Relaxed structures from a DFT study of O on P's site at the intrinsic stacking fault on (111) in GaP (F-43m)

They can include metastable forms, forms that only their symmetry keeps from distorting, and reference structures, such as a clean host or a free molecule. Many lattices were held, and may come from another functional. Learned potentials proposed many of the starting structures, and made any amorphous part.

A periodic cell with the fault and a point defect at one site (96 Ga, 1 O and 95 P atoms, charge +1), relaxed in r2SCAN:
192
Lattice="11.5961 -6.695 0 0 13.3901 0 0 0 25.2799" pbc="T T T"
P 9.657 -3.352 2.345
P 3.858 -0.006 2.348
P 11.59 -0.014 2.336
P 1.924 3.343 2.348
P 9.658 3.342 2.346
P 7.724 6.692 2.346
P 11.589 6.69 2.349
P 1.927 10.038 2.345
P 5.783 10.043 2.336
P 7.725 -0.005 2.355
P 5.793 3.344 2.354
P 3.859 6.691 2.355
Ga 11.589 -4.467 3.14
Ga 5.791 -1.121 3.143
Ga 9.659 -1.121 3.142
Ga 3.858 2.226 3.139
Ga 7.727 2.228 3.144
Ga 11.591 2.221 3.131
Ga 1.925 5.574 3.143
Ga 5.793 5.576 3.144
Ga 9.657 5.575 3.139
Ga 3.859 8.924 3.142
Ga 7.72 8.927 3.13
Ga 1.927 12.269 3.14
P 11.594 -4.465 5.507
P 5.796 -1.12 5.511
P 9.663 -1.117 5.51
P 3.863 2.229 5.506
P 7.73 2.232 5.512
P 11.595 2.228 5.501
P 1.928 5.578 5.511
P 5.798 5.577 5.512
P 9.661 5.577 5.506
P 3.865 8.926 5.51
P 7.727 8.926 5.501
P 1.93 12.272 5.507
Ga 7.732 -2.235 6.298
Ga 11.594 -2.235 6.301
Ga 1.931 1.114 6.295
Ga 5.796 1.113 6.296
Ga 9.664 1.117 6.298
Ga 3.863 4.462 6.296
Ga 7.732 4.464 6.304
Ga 11.595 4.46 6.292
Ga 1.931 7.812 6.298
Ga 5.799 7.81 6.298
Ga 9.66 7.81 6.292
Ga 3.862 11.157 6.302
P 9.667 -5.579 8.663
P 3.864 -2.231 8.672
P 7.737 -2.234 8.668
P 1.935 1.117 8.665
P 5.8 1.115 8.665
P 9.668 1.122 8.669
P 0 4.461 8.672
P 3.866 4.464 8.665
P 7.738 4.467 8.676
P 1.934 7.817 8.668
P 5.806 7.811 8.669
P 0.002 11.16 8.663
Ga 9.667 -3.355 9.47
Ga 5.801 -3.345 9.456
Ga 0.003 0.001 9.452
Ga 3.867 0.003 9.461
Ga 7.737 0.001 9.453
Ga 1.936 3.346 9.461
Ga 5.802 3.349 9.451
Ga 9.674 3.354 9.471
Ga 0.004 6.695 9.456
Ga 3.869 6.699 9.453
Ga 7.742 6.7 9.47
Ga 1.929 10.049 9.47
P 5.805 -3.344 11.836
P 0.012 0.007 11.839
P 3.868 0.006 11.846
P 7.742 0.002 11.834
P 1.939 3.346 11.846
P 5.805 3.351 11.831
P 0.007 6.698 11.836
P 3.873 6.703 11.834
P 9.673 -3.362 11.86
P 9.686 3.363 11.861
P 7.755 6.706 11.861
P 1.925 10.057 11.86
Ga 3.873 -2.229 12.63
Ga 7.739 -2.231 12.626
Ga 1.931 1.114 12.646
Ga 5.809 1.119 12.62
Ga 9.673 1.122 12.627
Ga 0.006 4.468 12.63
Ga 3.874 4.47 12.62
Ga 7.736 4.466 12.623
Ga 1.938 7.817 12.626
Ga 5.808 7.815 12.627
Ga 9.701 -5.591 12.683
Ga 0.009 11.197 12.684
P 3.87 -2.227 15.01
P 7.739 -2.228 15.007
P 1.95 1.125 15.042
P 5.82 1.123 15
P 9.68 1.125 15.009
P 0.007 4.465 15.01
P 3.883 4.478 15
P 7.733 4.464 15.004
P 1.94 7.816 15.007
P 5.814 7.82 15.009
P 9.727 -5.601 15.103
P 0.013 11.224 15.103
Ga 5.804 -3.338 15.792
Ga 9.665 -3.344 15.796
Ga 3.895 0.01 15.783
Ga 7.746 0.004 15.792
Ga 5.802 3.349 15.793
Ga 1.956 3.367 15.783
Ga 9.667 3.361 15.776
Ga 0.011 6.695 15.792
Ga 3.876 6.705 15.792
Ga 7.744 6.691 15.776
Ga 1.937 10.042 15.796
Ga 0.086 0.05 16.026
O 0.305 0.176 18.039
P 3.841 0.02 18.144
P 1.939 3.315 18.144
P 7.696 6.716 18.15
P 9.712 -3.442 18.155
P 7.731 -0.043 18.16
P 11.589 -0.007 18.16
P 5.803 3.35 18.161
P 9.665 3.306 18.15
P 3.829 6.716 18.16
P 5.788 10.039 18.159
P 1.876 10.132 18.155
Ga 1.793 -0.95 18.831
Ga 0.073 2.027 18.83
Ga 7.729 -4.446 18.969
Ga 9.683 -1.173 18.953
Ga 5.768 -1.125 18.954
Ga 3.877 2.238 18.952
Ga 7.706 2.188 18.965
Ga 1.91 5.557 18.954
Ga 5.749 5.579 18.965
Ga 0.015 8.915 18.969
Ga 3.826 8.972 18.953
Ga 9.351 5.398 19.077
P 11.592 -4.541 21.225
P 1.864 12.308 21.226
P 5.774 -1.119 21.313
P 9.65 -1.14 21.311
P 3.853 2.224 21.317
P 7.719 2.212 21.323
P 11.584 2.214 21.324
P 1.918 5.559 21.312
P 5.775 5.577 21.323
P 3.838 8.926 21.311
P 7.71 8.924 21.324
P 9.654 5.573 21.355
Ga 9.648 -5.563 22.106
Ga 11.583 -2.282 22.054
Ga 7.708 -2.234 22.113
Ga 1.919 1.108 22.113
Ga 5.778 1.106 22.118
Ga 9.653 1.093 22.112
Ga 3.847 4.449 22.118
Ga 7.686 4.437 22.125
Ga 1.92 7.791 22.114
Ga 5.773 7.813 22.112
Ga 0.007 11.136 22.106
Ga 3.816 11.171 22.054
P 11.586 -2.263 24.433
P 3.833 11.164 24.433
P 7.716 -2.236 24.473
P 1.923 1.109 24.472
P 5.788 1.109 24.478
P 9.655 1.102 24.472
P 3.855 4.457 24.478
P 7.721 4.457 24.48
P 11.588 4.46 24.467
P 1.922 7.799 24.474
P 5.782 7.81 24.472
P 9.657 7.804 24.466
Ga 11.588 -0.027 25.246
Ga 5.771 10.048 25.246
Ga 9.653 -3.353 25.26
Ga 3.854 -0.008 25.263
Ga 7.721 -0.007 25.271
Ga 1.92 3.34 25.263
Ga 5.785 3.339 25.272
Ga 9.659 3.335 25.261
Ga 3.855 6.688 25.271
Ga 7.718 6.696 25.261
Ga 11.589 6.69 25.265
Ga 1.923 10.035 25.26

A periodic cell with the fault and a point defect at one site (96 Ga, 1 O and 95 P atoms, charge +1), relaxed in r2SCAN:
192
Lattice="11.5961 -6.695 0 0 13.3901 0 0 0 25.2799" pbc="T T T"
P 5.792 -3.345 2.334
P 9.665 -3.348 2.342
P 0.002 -0.002 2.348
P 3.867 -0.002 2.343
P 1.934 3.347 2.343
P 5.805 3.349 2.34
P 9.665 3.346 2.342
P 0.002 6.685 2.334
P 7.732 6.694 2.342
P 1.935 10.041 2.342
P 7.733 -0.002 2.351
P 3.867 6.694 2.351
Ga 7.728 -4.462 3.127
Ga 1.936 -1.118 3.136
Ga 5.799 -1.118 3.139
Ga 9.667 -1.118 3.139
Ga 0.002 2.231 3.136
Ga 3.87 2.232 3.129
Ga 7.733 2.231 3.139
Ga 1.934 5.577 3.139
Ga 5.801 5.578 3.139
Ga 9.665 5.577 3.136
Ga 0.002 8.92 3.127
Ga 3.867 8.927 3.139
P 7.733 -4.463 5.497
P 1.937 -1.117 5.504
P 5.801 -1.118 5.508
P 9.668 -1.116 5.508
P 0.003 2.232 5.504
P 3.87 2.232 5.499
P 7.733 2.233 5.508
P 1.934 5.579 5.508
P 5.802 5.577 5.508
P 9.666 5.578 5.504
P 0.004 8.924 5.497
P 3.87 8.927 5.508
Ga 9.666 -5.579 6.289
Ga 3.868 -2.232 6.299
Ga 7.736 -2.233 6.295
Ga 1.937 1.116 6.29
Ga 5.8 1.115 6.294
Ga 9.668 1.118 6.295
Ga 0.003 4.462 6.299
Ga 3.867 4.462 6.294
Ga 7.736 4.464 6.3
Ga 1.936 7.813 6.295
Ga 5.804 7.81 6.295
Ga 0.004 11.156 6.289
P 9.669 -5.579 8.66
P 3.867 -2.23 8.671
P 7.739 -2.234 8.665
P 1.938 1.116 8.661
P 5.8 1.115 8.664
P 9.67 1.12 8.665
P 0.004 4.46 8.671
P 3.868 4.462 8.664
P 7.739 4.466 8.672
P 1.937 7.815 8.665
P 5.807 7.81 8.665
P 0.005 11.159 8.66
Ga 0.005 0 9.446
Ga 9.669 -3.354 9.466
Ga 5.803 -3.347 9.453
Ga 3.866 0.003 9.463
Ga 7.737 0 9.451
Ga 1.938 3.343 9.463
Ga 5.803 3.348 9.452
Ga 9.675 3.352 9.466
Ga 0.005 6.695 9.453
Ga 3.871 6.696 9.451
Ga 7.742 6.699 9.466
Ga 1.932 10.047 9.466
P 5.804 -3.347 11.835
P 0.007 0.002 11.834
P 7.738 0 11.833
P 5.804 3.348 11.833
P 0.006 6.695 11.834
P 3.871 6.697 11.833
P 9.671 -3.362 11.856
P 3.861 0.005 11.852
P 1.937 3.337 11.852
P 9.682 3.357 11.855
P 7.751 6.702 11.856
P 1.927 10.052 11.855
Ga 3.872 -2.232 12.628
Ga 7.737 -2.233 12.626
Ga 5.804 1.116 12.624
Ga 9.67 1.117 12.625
Ga 0.006 4.465 12.628
Ga 3.871 4.464 12.624
Ga 7.735 4.463 12.625
Ga 1.938 7.813 12.625
Ga 5.805 7.812 12.625
Ga 9.696 -5.593 12.67
Ga 1.918 1.105 12.66
Ga 0.006 11.189 12.67
P 3.87 -2.23 15.008
P 7.736 -2.232 15.006
P 5.808 1.118 15.004
P 9.673 1.116 15.006
P 0.005 4.462 15.008
P 3.875 4.466 15.004
P 7.735 4.463 15.005
P 1.938 7.81 15.006
P 5.805 7.814 15.007
P 9.708 -5.599 15.087
P 1.918 1.105 15.071
P 0.008 11.203 15.087
Ga 5.802 -3.345 15.792
Ga 9.665 -3.344 15.793
Ga 3.881 0.003 15.789
Ga 7.738 0 15.795
Ga 5.804 3.348 15.791
Ga 9.667 3.347 15.781
Ga 1.946 3.355 15.789
Ga 0.007 6.692 15.792
Ga 3.872 6.697 15.795
Ga 7.735 6.694 15.782
Ga 1.939 10.038 15.792
Ga 0.028 0.013 16.013
O 0.093 0.049 18.123
P 3.806 0.015 18.149
P 1.919 3.284 18.149
P 9.703 3.367 18.147
P 7.77 6.714 18.148
P 9.7 -3.428 18.153
P 7.734 -0.014 18.161
P 5.81 3.351 18.158
P 0.001 6.682 18.158
P 3.857 6.7 18.161
P 5.791 10.045 18.158
P 1.884 10.109 18.152
Ga 1.771 -0.998 18.863
Ga 0.025 2.028 18.863
Ga 9.674 5.582 18.945
Ga 7.727 -4.451 18.958
Ga 9.682 -1.159 18.952
Ga 5.764 -1.114 18.952
Ga 3.878 2.236 18.952
Ga 7.741 2.237 18.957
Ga 1.92 5.544 18.952
Ga 5.81 5.581 18.957
Ga 0.012 8.912 18.958
Ga 3.84 8.959 18.953
P 1.879 -1.085 21.245
P 0.002 2.165 21.245
P 5.789 -1.112 21.309
P 9.66 -1.132 21.309
P 3.866 2.229 21.314
P 7.738 2.226 21.313
P 1.934 5.564 21.309
P 5.8 5.584 21.313
P 9.702 5.598 21.292
P 0 8.918 21.317
P 3.853 8.927 21.309
P 7.726 8.926 21.317
Ga 9.661 -5.57 22.111
Ga 7.721 -2.233 22.108
Ga 1.934 1.113 22.112
Ga 5.797 1.117 22.109
Ga 9.668 1.103 22.108
Ga 0 4.429 22.056
Ga 3.869 4.457 22.109
Ga 7.734 4.462 22.078
Ga 1.929 7.799 22.108
Ga 5.791 7.816 22.108
Ga 0.01 11.147 22.111
Ga 3.838 11.171 22.056
P 0 4.438 24.433
P 7.745 4.468 24.448
P 3.846 11.167 24.433
P 9.666 -5.582 24.469
P 7.726 -2.232 24.469
P 1.932 1.113 24.469
P 5.801 1.115 24.47
P 9.665 1.107 24.468
P 3.869 4.462 24.47
P 1.932 7.803 24.469
P 5.794 7.812 24.469
P 0.001 11.157 24.469
Ga 0.001 6.675 25.244
Ga 5.784 10.049 25.244
Ga 9.663 -3.348 25.257
Ga 0.002 -0.002 25.264
Ga 3.866 -0.002 25.257
Ga 7.731 -0.003 25.266
Ga 1.933 3.345 25.257
Ga 5.807 3.35 25.252
Ga 9.666 3.341 25.257
Ga 3.866 6.692 25.266
Ga 7.729 6.696 25.257
Ga 1.934 10.038 25.257

A periodic cell with the fault and a point defect at one site (96 Ga, 1 O and 95 P atoms, charge +1), relaxed in r2SCAN:
192
Lattice="11.5961 -6.695 0 0 13.3901 0 0 0 25.2799" pbc="T T T"
P 9.664 -3.349 2.345
P 3.867 -0.003 2.345
P 1.933 3.346 2.345
P 5.806 3.349 2.339
P 9.663 3.345 2.345
P 0.001 6.685 2.339
P 7.731 6.692 2.345
P 1.934 10.04 2.345
P 5.791 10.044 2.339
P 7.731 -0.002 2.354
P 3.866 6.693 2.354
P 0.001 13.388 2.351
Ga 5.798 -1.118 3.142
Ga 9.665 -1.119 3.142
Ga 0.001 2.231 3.139
Ga 3.87 2.232 3.13
Ga 7.732 2.23 3.142
Ga 1.933 5.576 3.142
Ga 5.8 5.577 3.142
Ga 9.663 5.576 3.139
Ga 0.001 8.92 3.13
Ga 3.866 8.926 3.142
Ga 7.727 8.927 3.13
Ga 1.934 12.271 3.139
P 5.798 -1.12 5.511
P 9.666 -1.118 5.511
P 0.001 2.23 5.507
P 3.868 2.23 5.501
P 7.73 2.231 5.511
P 1.932 5.577 5.511
P 5.799 5.575 5.511
P 9.663 5.577 5.507
P 0 8.923 5.501
P 3.867 8.926 5.511
P 7.73 8.925 5.501
P 1.934 12.272 5.507
Ga 7.733 -2.235 6.298
Ga 1.935 1.115 6.292
Ga 5.797 1.113 6.298
Ga 9.664 1.116 6.298
Ga 0.001 4.46 6.303
Ga 3.864 4.46 6.298
Ga 7.733 4.462 6.303
Ga 1.933 7.811 6.298
Ga 5.801 7.808 6.298
Ga 9.663 7.81 6.292
Ga 0.001 11.155 6.292
Ga 3.865 11.157 6.303
P 7.734 -2.237 8.669
P 1.934 1.114 8.663
P 5.795 1.112 8.669
P 9.665 1.117 8.669
P 0.001 4.458 8.675
P 3.863 4.458 8.669
P 7.734 4.463 8.675
P 1.933 7.812 8.669
P 5.802 7.807 8.669
P 9.664 7.809 8.663
P 0.001 11.156 8.663
P 3.863 11.158 8.675
Ga 0.001 13.388 9.448
Ga 9.665 -3.356 9.468
Ga 3.861 0.001 9.468
Ga 7.732 -0.002 9.455
Ga 1.933 3.339 9.468
Ga 5.799 3.345 9.457
Ga 9.669 3.349 9.468
Ga 0.001 6.693 9.457
Ga 3.866 6.693 9.455
Ga 7.737 6.696 9.468
Ga 1.928 10.044 9.468
Ga 5.799 10.04 9.457
P 7.731 -0.003 11.837
P 5.799 3.345 11.838
P 0 6.692 11.838
P 3.866 6.693 11.837
P 5.798 10.04 11.838
P 0.001 13.388 11.836
P 9.666 -3.363 11.857
P 3.854 0.003 11.858
P 1.932 3.332 11.857
P 9.674 3.353 11.857
P 7.744 6.698 11.857
P 1.923 10.048 11.857
Ga 7.732 -2.235 12.629
Ga 5.797 1.113 12.629
Ga 9.664 1.114 12.629
Ga 0 4.462 12.631
Ga 3.865 4.46 12.629
Ga 7.73 4.46 12.631
Ga 1.933 7.809 12.629
Ga 5.799 7.808 12.629
Ga 3.867 11.155 12.632
Ga 1.909 1.099 12.667
Ga 9.688 7.794 12.667
Ga 0 11.183 12.666
P 7.73 -2.234 15.011
P 5.799 1.115 15.011
P 9.665 1.112 15.01
P 0.001 4.46 15.011
P 3.868 4.461 15.01
P 7.732 4.461 15.011
P 1.932 7.807 15.01
P 5.798 7.81 15.011
P 3.865 11.156 15.011
P 1.904 1.097 15.083
P 9.693 7.791 15.083
P 0.001 11.189 15.083
Ga 9.661 -3.345 15.794
Ga 3.872 -0.002 15.794
Ga 7.732 -0.002 15.8
Ga 5.8 3.346 15.796
Ga 9.661 3.339 15.794
Ga 1.937 3.35 15.794
Ga 0.001 6.691 15.796
Ga 3.866 6.693 15.8
Ga 7.726 6.693 15.794
Ga 1.937 10.034 15.794
Ga 5.797 10.041 15.796
Ga 0.001 13.387 15.993
P 9.686 -3.419 18.155
P 3.795 0.012 18.155
P 7.731 -0.002 18.166
P 1.911 3.276 18.155
P 5.809 3.351 18.162
P 9.712 3.398 18.155
P 0.001 6.68 18.161
P 3.866 6.692 18.166
P 7.802 6.707 18.155
P 5.789 10.046 18.162
P 1.885 10.093 18.155
O 0.001 13.384 18.157
Ga 0.001 2.057 18.89
Ga 9.815 5.662 18.889
Ga 1.783 12.358 18.889
Ga 9.676 -1.151 18.957
Ga 5.764 -1.113 18.957
Ga 3.877 2.235 18.958
Ga 7.754 2.256 18.957
Ga 1.921 5.544 18.957
Ga 5.834 5.582 18.957
Ga 0.001 8.911 18.958
Ga 7.721 8.93 18.958
Ga 3.844 8.951 18.957
P 5.791 -1.11 21.314
P 9.66 -1.129 21.313
P 0.001 2.17 21.262
P 3.868 2.23 21.319
P 7.742 2.231 21.314
P 1.937 5.566 21.313
P 5.806 5.585 21.314
P 9.715 5.606 21.261
P 0 8.921 21.319
P 3.855 8.926 21.314
P 7.729 8.925 21.319
P 1.882 12.301 21.261
Ga 7.723 -2.235 22.11
Ga 1.938 1.115 22.115
Ga 5.802 1.12 22.11
Ga 9.669 1.106 22.11
Ga 0.001 4.436 22.064
Ga 3.874 4.46 22.11
Ga 7.752 4.473 22.064
Ga 1.929 7.801 22.11
Ga 5.795 7.816 22.111
Ga 9.66 7.81 22.115
Ga 0.001 11.151 22.115
Ga 3.845 11.168 22.064
P 0.001 4.44 24.44
P 7.749 4.471 24.44
P 3.848 11.166 24.44
P 7.726 -2.232 24.472
P 1.932 1.113 24.473
P 5.803 1.116 24.472
P 9.665 1.108 24.472
P 3.871 4.463 24.472
P 1.932 7.803 24.472
P 5.794 7.812 24.472
P 9.665 7.808 24.473
P 0 11.157 24.473
Ga 5.812 3.353 25.249
Ga 0.001 6.677 25.249
Ga 5.785 10.048 25.249
Ga 9.662 -3.349 25.26
Ga 3.868 -0.001 25.26
Ga 7.731 -0.003 25.268
Ga 1.935 3.346 25.26
Ga 9.664 3.343 25.26
Ga 3.866 6.693 25.268
Ga 7.73 6.694 25.26
Ga 1.933 10.038 25.26
Ga 0.001 13.388 25.267

A periodic cell with the fault and a point defect at one site (96 Ga, 1 O and 95 P atoms, charge +1), relaxed in r2SCAN:
192
Lattice="11.5961 -6.695 0 0 13.3901 0 0 0 25.2799" pbc="T T T"
P 5.784 -3.339 2.349
P 5.811 3.356 2.349
P -0.001 6.681 2.349
P 9.707 -3.441 2.352
P 3.761 0.01 2.352
P 7.73 0.001 2.358
P 1.888 3.254 2.352
P 9.722 3.434 2.352
P 3.865 6.696 2.358
P 7.834 6.705 2.352
P 1.873 10.129 2.352
O -0.001 0.001 2.711
Ga 7.721 -4.457 3.138
Ga 9.677 -1.164 3.141
Ga 5.747 -1.102 3.141
Ga 1.72 -0.993 3.149
Ga -0.001 1.988 3.149
Ga 3.874 2.238 3.138
Ga 7.766 2.27 3.141
Ga 1.918 5.531 3.141
Ga 5.848 5.593 3.141
Ga 9.875 5.702 3.149
Ga 0 8.918 3.138
Ga 3.829 8.965 3.141
P 7.731 -4.463 5.502
P 1.898 -1.095 5.502
P 5.789 -1.108 5.499
P 9.661 -1.125 5.499
P -0.001 2.194 5.502
P 3.864 2.232 5.502
P 7.74 2.236 5.499
P 1.934 5.57 5.499
P 5.805 5.587 5.499
P 9.696 5.6 5.502
P -0.001 8.929 5.502
P 3.855 8.932 5.499
Ga 9.658 -5.575 6.322
Ga 3.853 -2.224 6.271
Ga 7.724 -2.232 6.291
Ga 1.937 1.12 6.322
Ga 5.799 1.124 6.291
Ga 9.668 1.112 6.291
Ga -0.001 4.451 6.271
Ga 3.871 4.463 6.291
Ga 7.742 4.471 6.271
Ga 1.927 7.807 6.291
Ga 5.796 7.819 6.291
Ga -0.001 11.154 6.322
P 3.855 -2.224 8.641
P -0.001 4.453 8.641
P 7.74 4.471 8.641
P 9.66 -5.576 8.674
P 7.726 -2.229 8.653
P 1.935 1.119 8.674
P 5.801 1.12 8.653
P 9.664 1.113 8.653
P 3.869 4.466 8.653
P 1.931 7.808 8.653
P 5.794 7.815 8.653
P -0.001 11.157 8.674
Ga 5.79 -3.342 9.442
Ga 7.73 0.001 9.449
Ga 5.805 3.353 9.442
Ga 0 6.688 9.442
Ga 3.865 6.696 9.449
Ga 9.66 -3.342 9.454
Ga 0 0.001 9.462
Ga 3.87 0.001 9.454
Ga 9.661 3.345 9.454
Ga 1.935 3.353 9.454
Ga 7.725 6.696 9.454
Ga 1.935 10.04 9.454
P 5.795 -3.345 11.82
P 9.663 -3.344 11.828
P 0 0.001 11.834
P 3.868 0 11.828
P 7.731 0.001 11.824
P 9.662 3.347 11.828
P 1.933 3.351 11.828
P 5.801 3.35 11.82
P 0 6.693 11.82
P 3.865 6.696 11.825
P 7.728 6.695 11.828
P 1.934 10.042 11.828
Ga 9.661 -5.577 12.622
Ga 3.866 -2.231 12.624
Ga 7.728 -2.23 12.619
Ga 1.935 1.118 12.622
Ga 5.8 1.119 12.619
Ga 9.664 1.114 12.619
Ga 0 4.465 12.624
Ga 3.868 4.465 12.619
Ga 7.73 4.464 12.624
Ga 1.931 7.809 12.619
Ga 5.796 7.814 12.619
Ga 0 11.157 12.622
P 9.663 -5.578 15
P 3.866 -2.231 15.001
P 7.73 -2.231 14.998
P 1.935 1.118 15
P 5.8 1.118 14.998
P 9.665 1.115 14.998
P 0.001 4.464 15.001
P 3.868 4.464 14.998
P 7.731 4.464 15.001
P 1.933 7.81 14.998
P 5.798 7.813 14.998
P 0.001 11.158 15
Ga 5.799 -3.347 15.788
Ga 9.662 -3.345 15.786
Ga 0.001 0.001 15.783
Ga 3.868 0.002 15.786
Ga 7.732 0.001 15.786
Ga 1.935 3.35 15.786
Ga 5.799 3.348 15.788
Ga 9.664 3.346 15.786
Ga 0.001 6.696 15.789
Ga 3.866 6.696 15.786
Ga 7.73 6.697 15.786
Ga 1.934 10.041 15.786
P 5.799 -3.347 18.158
P 9.662 -3.344 18.156
P 0.001 0.001 18.152
P 3.869 0.001 18.156
P 7.731 0.001 18.155
P 5.799 3.348 18.158
P 9.663 3.345 18.156
P 1.935 3.351 18.156
P 0 6.696 18.159
P 3.866 6.696 18.155
P 7.728 6.696 18.156
P 1.935 10.04 18.156
Ga 7.732 -4.463 18.939
Ga 1.935 -1.116 18.929
Ga 5.801 -1.115 18.943
Ga 9.663 -1.113 18.943
Ga 0.001 2.234 18.93
Ga 3.866 2.232 18.939
Ga 7.73 2.23 18.943
Ga 1.934 5.582 18.943
Ga 5.796 5.58 18.943
Ga 9.663 5.579 18.929
Ga 0.001 8.928 18.939
Ga 3.868 8.925 18.943
P 7.725 -4.459 21.315
P 1.939 -1.118 21.304
P 5.802 -1.117 21.315
P 9.663 -1.111 21.316
P 0 2.239 21.304
P 3.872 2.236 21.315
P 7.727 2.23 21.315
P 1.933 5.584 21.316
P 5.794 5.578 21.315
P 9.658 5.577 21.304
P 0 8.921 21.315
P 3.869 8.925 21.316
Ga 9.663 -5.578 22.062
Ga 3.872 -2.235 22.095
Ga 7.736 -2.228 22.108
Ga 1.934 1.117 22.062
Ga 5.798 1.111 22.108
Ga 9.659 1.12 22.108
Ga 0 4.472 22.096
Ga 3.86 4.467 22.108
Ga 7.724 4.46 22.095
Ga 1.938 7.815 22.108
Ga 5.799 7.806 22.108
Ga 0 11.158 22.062
P 9.634 -5.561 24.464
P 3.872 -2.235 24.466
P 7.735 -2.232 24.48
P 1.962 1.134 24.463
P 5.795 1.113 24.48
P 9.661 1.121 24.48
P 0 4.473 24.466
P 3.86 4.463 24.48
P 7.723 4.46 24.466
P 1.934 7.816 24.48
P 5.801 7.808 24.48
P 0 11.125 24.463
Ga 0 0.001 24.909
Ga 5.803 -3.35 25.266
Ga 9.675 -3.328 25.273
Ga 3.875 -0.018 25.272
Ga 7.731 0.001 25.274
Ga 5.793 3.345 25.266
Ga 9.642 3.349 25.272
Ga 1.921 3.367 25.273
Ga 0 6.702 25.266
Ga 3.865 6.696 25.274
Ga 7.721 6.677 25.273
Ga 1.954 10.044 25.272
